Relaxed structures from a DFT study of an O vacancy holding one H in amorphous In-Ga-Zn oxide (In:Ga:Zn = 1:1:4)

They can include metastable forms and reference structures, such as a clean host or a free molecule. Learned potentials proposed many of the starting structures, and made any amorphous part.

A periodic cell (Ga12HIn12O83Zn48, charge +1), relaxed in r2SCAN:
156
Lattice="12.4919 0 0 0 12.4919 0 0 0 12.4919" pbc="T T T"
Ga 2.488 2.125 0.068
Zn 0.603 7.013 0.067
O 2.815 4.677 0.155
Zn 5.416 10.889 0.236
O 1.942 0.368 0.26
O 9.602 5.909 0.312
In 7.404 6.212 0.369
Zn 3.809 6.403 0.364
O 5.367 7.471 0.368
O 5.668 0.334 0.47
O 6.293 4.465 0.595
O 11.29 0.975 0.832
O 9.63 9.01 0.93
O 8.372 2.114 1.01
O 8.458 11.793 1.023
Zn 11.624 9.584 1.355
Zn 2.766 11.415 1.353
Zn 0.396 0.282 1.566
O 3.29 2.493 1.744
Ga 7.151 3.261 1.743
O 0.867 10.849 1.806
Zn 4.938 1.432 1.886
Ga 2.997 4.3 1.934
In 9.653 0.785 2.045
Zn 10.134 5.234 2.046
O 0.262 6.754 1.989
O 7.318 7.323 2.141
Zn 5.536 8.274 2.109
O 5.725 10.248 2.1
O 3.754 5.99 2.348
Ga 8.896 8.239 2.444
Zn 7.531 10.939 2.433
O 8.298 4.427 2.641
O 3.7 0.016 2.731
H 6.582 0.617 3.127
O 9.778 6.837 3.144
O 10.718 11.835 3.124
O 0.754 1.46 3.158
O 1.723 4.44 3.246
In 1.909 6.698 3.204
O 11.629 9.16 3.264
O 2.205 8.768 3.441
Ga 0.828 9.942 3.44
Zn 0.139 3.279 3.52
O 11.035 4.306 3.537
Zn 4.815 11.178 3.529
Zn 11.585 7.199 3.557
O 8.43 9.652 3.559
Zn 2.66 1.411 3.72
Zn 7.639 5.927 3.682
O 6.8 12.392 3.754
O 9.168 1.694 3.894
O 5.065 8.24 4.024
Zn 12.103 0.19 4.126
Ga 5.746 3.164 4.124
Zn 9.283 3.574 4.148
Zn 10.217 10.314 4.14
Zn 4.75 6.307 4.154
O 6 4.949 4.316
O 3.958 2.829 4.626
Zn 6.818 8.905 4.708
O 0.69 11.086 4.832
Ga 7.874 0.944 4.966
O 2.944 6.31 5.007
O 7.578 7.247 5.026
Zn 3.443 8.883 4.951
Zn 2.464 4.246 5.125
O 3.976 10.821 5.231
O 6.904 2.434 5.427
O 11.762 6.932 5.497
O 0.455 3.651 5.551
O 2.312 1.04 5.726
O 9.144 4.751 5.781
O 11.743 0.659 5.93
In 11.262 4.886 5.925
Zn 2.245 11.606 5.896
O 6.848 10.312 5.962
O 10.445 9.946 6.07
O 8.788 0.015 6.227
Zn 3.971 1.813 6.34
Zn 0.685 1.908 6.395
Ga 5.304 11.026 6.547
Ga 11.002 8.212 6.617
O 2.562 8.466 6.596
Zn 11.925 11.193 6.637
O 5.257 0.352 6.83
In 7.968 6.396 6.761
Zn 8.581 10.634 6.781
Zn 8.088 3.363 6.934
Ga 2.792 6.626 6.911
Ga 10.223 0.926 6.961
O 2.813 4.663 7.003
O 10.064 2.702 7.266
O 9.598 7.469 7.508
O 1.2 11.207 7.547
O 6.868 4.818 7.656
Zn 4.847 4.585 7.858
O 4.399 6.576 7.869
O 11.944 4.957 8.028
O 4.622 10.179 8.037
O 4.513 2.601 8.12
Zn 1.304 4.179 8.101
O 12.038 8.577 8.129
In 1.566 9.211 8.239
O 10.961 12.271 8.236
Ga 5.934 1.347 8.261
O 7.61 1.965 8.256
O 0.611 2.201 8.364
O 7.076 7.589 8.432
Zn 5.227 8.328 8.37
Zn 11.324 3.146 8.673
O 1.725 6.969 8.664
O 8.345 10.41 8.688
Zn 0.623 0.2 8.801
Zn 3.887 11.649 8.947
In 12.118 6.712 9.236
In 8.898 8.451 9.335
O 2.622 0.392 9.546
Zn 3.005 2.424 9.523
O 5.6 0.007 9.568
In 7.035 5.768 9.619
Zn 9.858 11.598 9.617
O 2.345 4.319 9.747
In 3.362 6.286 9.907
Zn 7.167 11.386 9.925
In 8.464 2.421 10.12
O 8.573 4.528 10.208
O 5.137 5.096 10.16
O 10.272 7.116 10.21
O 4.4 8.22 10.17
O 1.537 9.918 10.23
O 10.581 2.771 10.419
O 8.572 0.25 10.63
O 12.443 12.129 10.643
O 10.072 9.995 10.731
Zn 12.087 10.096 10.851
Zn 10.204 5.136 11.048
O 6.648 2.287 11.128
O 7.568 7.299 11.065
Zn 1.968 11.772 11.096
Zn 5.18 0.966 11.19
O 12.259 5.699 11.168
O 3.854 2.342 11.338
Zn 5.981 8.464 11.272
Zn 2.953 9.01 11.311
In 11.798 1.469 11.437
Zn 1.266 4.51 11.377
Zn 5.354 3.728 11.518
O 6.847 10.229 11.514
O 2.387 7.199 11.737
O 0.884 2.718 11.92
Zn 10.322 7.716 12.071
O 12.105 8.684 12.232
Zn 8.8 10.385 12.208
O 3.534 10.605 12.243
Zn 7.583 0.749 12.36

A periodic cell (Ga12HIn12O83Zn48, charge +1), relaxed in HSE06:
156
Lattice="12.4919 0 0 0 12.4919 0 0 0 12.4919" pbc="T T T"
Ga 2.485 2.138 0.061
Zn 0.606 7.026 0.068
O 2.791 4.683 0.165
Zn 5.41 10.894 0.24
O 1.939 0.382 0.259
O 9.583 5.934 0.31
In 7.391 6.222 0.38
Zn 3.796 6.413 0.374
O 5.364 7.472 0.382
O 5.668 0.336 0.462
O 6.319 4.466 0.591
O 11.287 0.97 0.826
O 9.622 9.022 0.931
O 8.378 2.107 1.023
O 8.462 11.794 1.036
Zn 2.75 11.417 1.341
Zn 11.616 9.599 1.357
Zn 0.4 0.3 1.569
O 3.283 2.503 1.735
Ga 7.169 3.267 1.742
O 0.86 10.857 1.814
Zn 4.917 1.424 1.877
Ga 2.986 4.304 1.934
In 9.661 0.781 2.041
Zn 10.115 5.24 2.043
O 0.292 6.761 2.002
O 7.319 7.325 2.143
Zn 5.54 8.288 2.117
O 5.722 10.259 2.107
O 3.744 5.989 2.349
Ga 8.896 8.24 2.435
Zn 7.529 10.944 2.446
O 3.688 0.015 2.727
O 8.303 4.425 2.652
H 6.612 0.637 3.121
O 9.779 6.847 3.133
O 10.714 11.842 3.128
O 0.743 1.464 3.166
In 1.924 6.704 3.209
O 1.73 4.446 3.255
O 11.632 9.162 3.26
Ga 0.824 9.943 3.439
Zn 0.144 3.296 3.522
O 11.039 4.316 3.527
Zn 11.583 7.201 3.546
O 2.195 8.767 3.455
Zn 4.814 11.199 3.534
O 8.431 9.644 3.554
Zn 2.652 1.411 3.721
Zn 7.627 5.927 3.68
O 6.809 12.414 3.747
O 9.179 1.694 3.883
O 5.068 8.238 4.033
Zn 12.099 0.186 4.137
Ga 5.75 3.161 4.126
Zn 9.305 3.576 4.149
Zn 10.219 10.308 4.134
Zn 4.744 6.308 4.158
O 5.989 4.944 4.293
O 3.966 2.824 4.628
Zn 6.832 8.886 4.718
O 0.686 11.081 4.829
Ga 7.891 0.954 4.956
O 2.94 6.318 5.011
O 7.569 7.223 5.047
Zn 3.439 8.882 4.956
Zn 2.467 4.252 5.128
O 3.976 10.82 5.234
O 6.915 2.434 5.421
O 11.755 6.934 5.493
O 0.443 3.661 5.555
O 2.308 1.041 5.725
O 9.174 4.747 5.797
O 11.741 0.654 5.94
In 11.274 4.903 5.927
Zn 2.234 11.608 5.894
O 6.845 10.311 5.954
O 10.448 9.939 6.067
O 8.787 0.019 6.22
Zn 3.973 1.803 6.335
Zn 0.677 1.912 6.388
Ga 5.304 11.016 6.545
Ga 11.001 8.211 6.612
O 2.574 8.461 6.615
Zn 11.922 11.192 6.644
O 5.242 0.338 6.847
In 7.987 6.382 6.768
Zn 8.573 10.642 6.781
Zn 8.094 3.355 6.945
Ga 2.795 6.624 6.919
Ga 10.222 0.911 6.968
O 2.804 4.671 7.003
O 10.051 2.677 7.275
O 9.593 7.48 7.497
O 1.2 11.192 7.548
O 6.883 4.823 7.658
Zn 4.857 4.585 7.87
O 4.396 6.567 7.876
O 11.937 4.958 8.031
O 4.642 10.175 8.037
O 4.515 2.599 8.117
Zn 1.301 4.184 8.104
O 12.044 8.55 8.119
In 1.553 9.2 8.232
O 10.95 12.251 8.234
Ga 5.929 1.344 8.261
O 7.597 1.963 8.269
O 0.617 2.201 8.355
O 7.091 7.569 8.444
Zn 5.234 8.315 8.375
Zn 11.32 3.132 8.665
O 1.724 6.964 8.668
O 8.338 10.395 8.688
Zn 0.636 0.196 8.803
Zn 3.908 11.654 8.942
In 12.122 6.704 9.235
In 8.899 8.448 9.313
O 2.629 0.385 9.547
Zn 3.012 2.426 9.525
O 5.603 0.016 9.573
In 7.048 5.754 9.62
Zn 9.841 11.592 9.617
O 2.348 4.329 9.747
In 3.364 6.285 9.901
Zn 7.158 11.375 9.932
In 8.467 2.407 10.115
O 8.591 4.513 10.175
O 5.146 5.103 10.154
O 10.273 7.134 10.195
O 4.405 8.204 10.17
O 1.535 9.91 10.211
O 10.571 2.695 10.393
O 8.554 0.234 10.634
O 12.45 12.133 10.645
O 10.068 9.99 10.73
Zn 12.089 10.097 10.847
Zn 10.172 5.19 11.046
O 6.667 2.294 11.134
O 7.56 7.267 11.071
Zn 1.97 11.777 11.094
Zn 5.191 0.988 11.191
O 12.253 5.714 11.161
O 3.855 2.353 11.34
Zn 5.985 8.442 11.277
Zn 2.953 9.011 11.289
In 11.803 1.461 11.442
Zn 1.257 4.51 11.37
Zn 5.372 3.734 11.512
O 6.835 10.216 11.518
O 2.392 7.197 11.729
O 0.879 2.714 11.907
Zn 10.314 7.747 12.057
O 12.102 8.693 12.239
Zn 8.788 10.393 12.206
O 3.526 10.605 12.238
Zn 7.587 0.751 12.373

A periodic cell (Ga12HIn12O83Zn48, charge +1), relaxed in r2SCAN:
156
Lattice="12.4919 0 0 0 12.4919 0 0 0 12.4919" pbc="T T T"
Ga 2.52 2.113 0.113
Zn 0.585 7.004 0.092
O 2.831 4.629 0.221
O 1.933 0.358 0.286
O 9.584 5.923 0.305
Zn 5.364 10.825 0.252
In 7.405 6.261 0.409
Zn 3.829 6.36 0.406
O 5.343 7.495 0.403
O 5.634 0.266 0.456
O 6.233 4.549 0.601
O 11.249 1.079 0.858
O 9.622 9.037 0.931
O 8.49 11.831 1.023
Zn 11.607 9.602 1.379
Zn 2.719 11.35 1.382
O 7.826 1.902 1.494
Zn 0.374 0.301 1.564
O 3.363 2.434 1.793
O 0.813 10.845 1.817
Zn 4.901 1.165 1.981
Ga 6.809 3.497 2.006
Ga 3.053 4.244 1.999
Zn 10.129 5.263 2.029
O 0.258 6.724 2.012
In 9.71 0.707 2.128
H 7.374 1.306 2.128
Zn 5.516 8.306 2.147
O 5.681 10.261 2.123
O 7.302 7.365 2.181
O 3.8 5.94 2.409
Ga 8.873 8.308 2.459
Zn 7.44 11.09 2.472
O 8.25 4.497 2.634
O 3.575 12.417 2.801
O 0.735 1.471 3.15
O 9.771 6.878 3.1
O 10.805 11.775 3.126
In 1.92 6.673 3.2
O 1.726 4.409 3.256
O 11.619 9.135 3.289
O 2.197 8.751 3.435
Zn 0.107 3.293 3.504
O 10.987 4.283 3.476
O 8.405 9.752 3.528
Ga 0.813 9.922 3.455
O 6.612 0.077 3.559
Zn 11.574 7.181 3.579
Zn 4.933 11.319 3.631
Zn 2.634 1.425 3.735
Zn 7.731 6.011 3.765
O 9.155 1.657 3.908
Zn 12.165 0.165 4.148
Zn 9.249 3.55 4.101
O 5.071 8.241 4.075
Zn 4.742 6.324 4.229
Zn 10.205 10.296 4.167
Ga 5.73 3.322 4.264
O 6.08 5.096 4.615
O 3.944 2.89 4.682
Zn 6.817 8.944 4.699
Ga 7.702 0.903 4.832
Zn 3.428 8.912 4.948
O 0.69 11.055 4.859
O 2.91 6.304 5.028
O 7.794 7.402 5.054
Zn 2.405 4.253 5.161
O 3.954 10.83 5.262
O 6.884 2.444 5.458
O 0.389 3.653 5.539
O 11.71 6.908 5.517
O 2.267 1.06 5.728
O 9.098 4.753 5.732
O 11.701 0.653 5.918
Zn 2.231 11.617 5.912
In 11.201 4.869 5.964
O 6.805 10.332 5.976
O 8.688 0.035 6.141
O 10.407 9.938 6.094
Zn 3.921 1.833 6.362
Zn 0.625 1.918 6.397
Ga 10.943 8.193 6.631
O 2.56 8.474 6.611
Ga 5.263 11.018 6.584
Zn 11.878 11.2 6.673
O 5.19 0.351 6.849
In 7.904 6.401 6.756
Zn 8.538 10.678 6.777
Ga 10.132 0.927 6.88
Zn 8.061 3.354 6.9
Ga 2.762 6.629 6.93
O 2.755 4.669 7.036
O 10.036 2.709 7.236
O 9.584 7.402 7.554
O 1.167 11.222 7.565
O 6.868 4.815 7.685
Zn 4.844 4.591 7.873
O 4.376 6.566 7.882
O 4.497 2.614 8.137
O 11.91 4.938 8.058
O 12.01 8.57 8.126
O 4.613 10.186 8.094
Ga 5.913 1.349 8.239
Zn 1.272 4.173 8.152
In 1.534 9.214 8.238
O 10.871 12.295 8.196
O 7.585 1.97 8.263
O 0.578 2.193 8.369
O 7.045 7.588 8.445
Zn 5.197 8.321 8.393
Zn 11.282 3.111 8.667
O 1.706 6.972 8.685
O 8.319 10.405 8.686
Zn 0.625 0.211 8.812
Zn 3.879 11.667 8.983
In 12.098 6.709 9.243
In 8.881 8.445 9.335
O 5.602 0.036 9.581
O 2.61 0.403 9.581
Zn 3.01 2.433 9.558
In 7.034 5.766 9.639
Zn 9.836 11.597 9.607
O 2.326 4.312 9.79
In 3.348 6.267 9.923
Zn 7.142 11.369 9.923
In 8.457 2.415 10.098
O 8.572 4.519 10.22
O 5.135 5.072 10.165
O 10.266 7.131 10.235
O 4.374 8.199 10.192
O 1.506 9.902 10.239
O 10.568 2.743 10.429
O 8.557 0.248 10.642
O 12.427 12.132 10.645
O 10.06 10.005 10.729
Zn 12.066 10.078 10.855
Zn 10.197 5.16 11.044
O 7.549 7.304 11.077
Zn 1.957 11.754 11.119
Zn 5.194 0.981 11.208
O 12.25 5.688 11.184
O 6.722 2.282 11.259
Zn 5.955 8.458 11.289
Zn 2.907 8.97 11.324
In 11.824 1.476 11.44
O 3.873 2.346 11.363
Zn 1.27 4.513 11.441
Zn 5.366 3.724 11.543
O 6.832 10.228 11.524
O 2.385 7.149 11.777
O 0.909 2.706 11.958
Zn 10.318 7.729 12.092
Zn 8.782 10.387 12.216
Zn 7.55 0.695 12.342
O 12.1 8.682 12.259
O 3.478 10.571 12.252

A periodic cell (Ga12HIn12O83Zn48, charge +1), relaxed in HSE06:
156
Lattice="12.4919 0 0 0 12.4919 0 0 0 12.4919" pbc="T T T"
Ga 2.514 2.128 0.105
Zn 0.592 7.021 0.093
O 2.804 4.642 0.224
O 1.932 0.375 0.29
O 9.56 5.946 0.299
Zn 5.362 10.839 0.263
In 7.388 6.274 0.409
Zn 3.812 6.377 0.413
O 5.341 7.498 0.412
O 5.635 0.279 0.454
O 6.253 4.553 0.593
O 11.246 1.072 0.854
O 9.614 9.043 0.935
O 8.495 11.831 1.037
Zn 11.601 9.609 1.385
Zn 2.713 11.364 1.38
O 7.842 1.9 1.491
Zn 0.378 0.314 1.569
O 3.348 2.454 1.779
O 0.816 10.854 1.829
Zn 4.892 1.195 1.968
Ga 6.826 3.493 1.988
Ga 3.03 4.256 1.992
Zn 10.101 5.261 2.018
O 0.288 6.736 2.022
In 9.719 0.697 2.126
H 7.394 1.313 2.129
O 5.681 10.269 2.128
O 7.303 7.361 2.178
Zn 5.522 8.319 2.154
O 3.782 5.944 2.404
Ga 8.872 8.299 2.454
Zn 7.445 11.084 2.487
O 8.25 4.484 2.641
O 3.585 12.437 2.794
O 9.77 6.878 3.091
O 10.803 11.775 3.129
O 0.724 1.47 3.162
In 1.933 6.683 3.209
O 1.728 4.418 3.266
O 11.625 9.134 3.288
O 10.986 4.277 3.442
Zn 0.11 3.306 3.503
O 2.189 8.752 3.451
O 8.409 9.732 3.53
Ga 0.811 9.924 3.457
O 6.633 0.063 3.578
Zn 11.57 7.178 3.566
Zn 4.941 11.348 3.633
Zn 2.624 1.424 3.737
Zn 7.707 5.999 3.755
O 9.161 1.65 3.891
Zn 9.273 3.547 4.098
O 5.075 8.236 4.082
Zn 12.159 0.158 4.162
Zn 4.735 6.322 4.226
Zn 10.209 10.286 4.163
Ga 5.726 3.297 4.255
O 6.061 5.071 4.567
O 3.945 2.878 4.684
Zn 6.828 8.924 4.714
Ga 7.72 0.905 4.827
O 0.687 11.049 4.86
O 2.908 6.311 5.031
Zn 3.429 8.915 4.953
O 7.771 7.364 5.065
Zn 2.406 4.26 5.161
O 3.957 10.832 5.261
O 6.893 2.438 5.448
O 0.371 3.663 5.542
O 11.705 6.908 5.512
O 2.26 1.06 5.731
O 9.132 4.742 5.749
O 11.696 0.649 5.93
Zn 2.223 11.618 5.91
In 11.214 4.888 5.977
O 6.803 10.321 5.981
O 8.691 0.038 6.143
O 10.413 9.931 6.093
Zn 3.919 1.822 6.361
Zn 0.615 1.923 6.391
Ga 10.951 8.193 6.626
O 2.57 8.47 6.628
Ga 5.263 11.008 6.58
Zn 11.877 11.201 6.685
In 7.935 6.387 6.763
Zn 8.534 10.684 6.782
O 5.168 0.335 6.875
Ga 10.133 0.913 6.893
Zn 8.063 3.343 6.907
Ga 2.764 6.628 6.935
O 2.741 4.679 7.032
O 10.02 2.682 7.259
O 9.585 7.416 7.543
O 1.17 11.21 7.569
O 6.882 4.823 7.678
Zn 4.856 4.593 7.886
O 4.372 6.559 7.888
O 4.497 2.614 8.134
O 11.902 4.942 8.066
O 12.021 8.546 8.118
O 4.627 10.181 8.091
Ga 5.904 1.347 8.243
Zn 1.268 4.18 8.155
In 1.527 9.206 8.234
O 10.86 12.27 8.196
O 7.566 1.973 8.278
O 0.584 2.196 8.363
O 7.062 7.57 8.45
Zn 5.206 8.31 8.394
Zn 11.281 3.099 8.667
O 1.706 6.969 8.689
O 8.313 10.39 8.692
Zn 0.649 0.209 8.819
Zn 3.901 11.674 8.974
In 12.105 6.705 9.246
In 8.882 8.442 9.316
O 5.604 0.044 9.59
O 2.62 0.398 9.585
Zn 3.016 2.44 9.56
In 7.043 5.757 9.634
Zn 9.821 11.592 9.612
O 2.33 4.325 9.788
In 3.349 6.271 9.916
Zn 7.135 11.361 9.932
In 8.456 2.405 10.094
O 8.582 4.509 10.19
O 5.143 5.081 10.154
O 10.267 7.149 10.219
O 4.38 8.187 10.19
O 1.507 9.899 10.222
O 10.555 2.68 10.412
O 8.539 0.237 10.645
O 10.059 10.002 10.733
O 12.436 12.141 10.65
Zn 12.07 10.084 10.856
Zn 10.164 5.207 11.041
O 7.54 7.279 11.076
Zn 1.963 11.762 11.124
Zn 5.201 1.002 11.21
O 12.244 5.706 11.179
O 6.735 2.29 11.26
Zn 5.958 8.444 11.292
Zn 2.913 8.978 11.304
In 11.823 1.47 11.447
O 3.872 2.36 11.364
Zn 1.258 4.514 11.43
Zn 5.381 3.732 11.531
O 6.821 10.221 11.531
O 2.391 7.155 11.765
O 0.903 2.703 11.941
Zn 10.31 7.758 12.078
Zn 8.773 10.39 12.218
O 12.097 8.693 12.266
O 3.474 10.58 12.251
Zn 7.553 0.693 12.35
